Relaxed structures: Fm-3m Ag(110) on Fd-3m Y2Ti2O7(110)

6 cells of Ag(110) on 1 of Y2Ti2O7(110), with [1-1-1] along [1-10]; the film is strained by +0.8% and +0.8% in the plane and −0.5% along its normal. The learned potential PET-MAD placed the film on the substrate, for up to three pairs of terminations. DFT then relaxed up to 6 Å on each side of the interface, with the rest of the substrate held and the rest of the film rigid, and the same atoms of each slab alone.

The interface (Ag48O84Ti24Y24), relaxed in r2SCAN+rVV10:
180
Lattice="7.1271 0 0 0 10.0793 0 0 0 48" pbc="T T F"
O 2 2.576 7.288
O 5.124 2.575 7.285
Ti 3.562 3.559 7.641
Y 7.125 4.025 7.605
O 2.16 5.068 7.822
O 4.972 5.071 7.822
O 0.002 5.932 8.908
O 3.562 0.152 9.229
O 3.564 7.019 9.22
O 0 9.928 9.179
Y 1.793 1.359 9.262
Y 5.333 1.358 9.262
O 7.126 2.785 9.3
Ti 1.869 6.147 9.313
Ti 5.257 6.149 9.312
O 3.563 3.017 9.357
O 1.45 7.645 10.573
O 5.677 7.645 10.574
O 2 5.03 10.744
O 5.125 5.031 10.743
Ti 0 8.946 10.743
Y 3.565 8.757 10.762
Ti 3.565 3.728 11.217
Y 0.001 3.649 11.259
O 1.444 0.04 11.374
O 5.68 0.04 11.371
O 2.118 2.55 11.419
O 5.009 2.55 11.419
O 3.563 4.652 12.814
Y 5.402 6.449 12.819
Y 1.722 6.451 12.817
O 3.562 7.64 12.757
O 7.126 8.039 12.82
O 3.566 0.519 12.883
Ti 1.795 1.181 12.852
Ti 5.347 1.183 12.853
O 0 2.076 12.865
O 7.125 5.097 12.872
O 1.461 0 14.298
O 5.666 0 14.298
O 2.103 2.52 14.298
O 5.024 2.52 14.298
Y 0 3.78 14.618
Ti 3.564 3.78 14.618
Ti 0 8.819 14.618
Y 3.564 8.819 14.618
O 2.103 5.04 14.939
O 5.024 5.04 14.939
O 1.461 7.559 14.939
O 5.666 7.559 14.939
O 3.564 0 16.4
Y 1.782 1.26 16.4
Y 5.345 1.26 16.4
O 0 2.52 16.4
O 3.564 2.974 16.4
O 0 5.494 16.4
Ti 1.782 6.3 16.4
Ti 5.345 6.3 16.4
O 3.564 7.106 16.4
O 0 9.625 16.4
O 2.103 5.04 17.861
O 5.024 5.04 17.861
O 1.461 7.559 17.861
O 5.666 7.559 17.861
Y 0 3.78 18.182
Ti 3.564 3.78 18.182
Ti 0 8.819 18.182
Y 3.564 8.819 18.182
O 1.461 0 18.503
O 5.666 0 18.503
O 2.103 2.52 18.503
O 5.024 2.52 18.503
O 3.564 0.454 19.964
Ti 1.782 1.26 19.964
Ti 5.345 1.26 19.964
O 0 2.066 19.964
O 3.564 4.586 19.964
O 0 5.04 19.964
Y 1.782 6.3 19.964
Y 5.345 6.3 19.964
O 3.564 7.559 19.964
O 0 8.013 19.964
O 1.461 0 21.425
O 5.666 0 21.425
O 2.103 2.52 21.425
O 5.024 2.52 21.425
Y 0 3.78 21.746
Ti 3.564 3.78 21.746
Ti 0 8.819 21.746
Y 3.564 8.819 21.746
O 2.103 5.04 22.067
O 5.024 5.04 22.067
O 1.461 7.559 22.067
O 5.666 7.559 22.067
O 3.554 0.049 23.49
Y 1.823 1.391 23.52
Y 5.275 1.407 23.549
O 3.55 3.001 23.534
O 0.003 5.54 23.494
Ti 1.779 6.234 23.504
Ti 5.356 6.233 23.504
O 3.57 7.109 23.498
O 0.007 9.682 23.545
O 7.119 2.589 23.585
O 1.461 7.601 24.94
O 5.688 7.587 24.937
O 2.139 5.096 24.977
O 5.021 5.075 24.985
Y 3.586 8.684 25.118
Ti 7.126 8.769 25.168
Y 7.087 3.745 25.548
O 1.561 0.015 25.62
O 5.536 0.001 25.593
Ti 3.575 3.908 25.587
O 2.062 2.63 25.747
O 5.003 2.594 25.719
Ti 5.396 1.109 27.04
Ti 1.656 1.197 26.997
Y 1.812 6.381 27.035
O 0.013 8.058 26.989
O 7.072 2.004 27.129
O 0.028 5.198 27.096
Y 5.368 6.384 27.111
O 3.602 7.835 27.086
O 3.58 4.878 27.161
O 3.519 1.016 27.464
O 5.653 9.96 28.401
O 1.338 0.064 28.499
Ti 0.006 8.56 28.739
Y 3.378 9.23 28.762
O 1.633 7.587 29.021
O 5.797 7.376 29.128
Ag 5.159 3.716 30.816
Ag 0.356 5.396 30.816
Ag 0.456 0.441 30.874
Ag 2.825 2.073 30.869
Ag 2.79 6.989 30.954
Ag 5.246 8.688 31.068
Ag 5.182 1.207 32.19
Ag 0.407 2.931 32.188
Ag 2.778 4.529 32.212
Ag 2.844 9.611 32.188
Ag 5.165 6.165 32.285
Ag 0.473 7.944 32.303
Ag 0.423 0.395 33.683
Ag 2.783 2.038 33.708
Ag 5.174 3.681 33.707
Ag 0.445 5.417 33.687
Ag 2.832 7.083 33.731
Ag 5.19 8.762 33.796
Ag 5.175 1.21 35.127
Ag 0.426 2.893 35.113
Ag 2.805 4.55 35.129
Ag 0.454 7.929 35.149
Ag 2.783 9.621 35.124
Ag 5.201 6.223 35.153
Ag 0.432 0.365 36.593
Ag 2.808 2.045 36.593
Ag 5.184 3.725 36.593
Ag 0.432 5.405 36.593
Ag 2.808 7.085 36.593
Ag 5.184 8.765 36.593
Ag 5.188 1.208 38.005
Ag 0.436 2.888 38.005
Ag 2.812 4.568 38.005
Ag 5.188 6.248 38.005
Ag 0.436 7.928 38.005
Ag 2.812 9.608 38.005
Ag 0.434 0.367 39.502
Ag 2.809 2.047 39.502
Ag 5.185 3.727 39.502
Ag 0.434 5.407 39.502
Ag 2.809 7.087 39.502
Ag 5.185 8.766 39.502
Ag 5.184 1.207 40.803
Ag 0.432 2.887 40.803
Ag 2.808 4.567 40.803
Ag 5.184 6.247 40.803
Ag 0.432 7.927 40.803
Ag 2.808 9.607 40.803

The strained slab of Fm-3m Ag(110) alone (Ag48), relaxed in r2SCAN+rVV10:
48
Lattice="7.1271 0 0 0 10.0793 0 0 0 23.04" pbc="T T F"
Ag 0.427 0.375 6.591
Ag 2.803 2.055 6.59
Ag 5.176 3.736 6.589
Ag 0.421 5.418 6.588
Ag 2.797 7.1 6.589
Ag 5.177 8.778 6.591
Ag 5.179 1.217 7.892
Ag 0.426 2.897 7.889
Ag 2.799 4.577 7.887
Ag 5.174 6.256 7.888
Ag 0.425 7.935 7.893
Ag 2.803 9.616 7.893
Ag 0.427 0.378 9.395
Ag 2.802 2.058 9.393
Ag 5.177 3.741 9.393
Ag 0.428 5.418 9.392
Ag 2.806 7.095 9.393
Ag 5.179 8.777 9.394
Ag 5.177 1.219 10.798
Ag 0.426 2.897 10.796
Ag 2.802 4.575 10.797
Ag 5.18 6.257 10.799
Ag 0.429 7.935 10.798
Ag 2.803 9.616 10.798
Ag 0.427 0.376 12.242
Ag 2.802 2.056 12.242
Ag 5.178 3.736 12.242
Ag 0.427 5.415 12.242
Ag 2.802 7.095 12.242
Ag 5.178 8.775 12.242
Ag 5.182 1.219 13.653
Ag 0.43 2.899 13.653
Ag 2.806 4.579 13.653
Ag 5.182 6.258 13.653
Ag 0.43 7.938 13.653
Ag 2.806 9.618 13.653
Ag 0.428 0.377 15.151
Ag 2.804 2.057 15.151
Ag 5.179 3.737 15.151
Ag 0.428 5.417 15.151
Ag 2.804 7.097 15.151
Ag 5.179 8.777 15.151
Ag 5.178 1.218 16.452
Ag 0.427 2.897 16.452
Ag 2.802 4.577 16.452
Ag 5.178 6.257 16.452
Ag 0.427 7.937 16.452
Ag 2.802 9.617 16.452
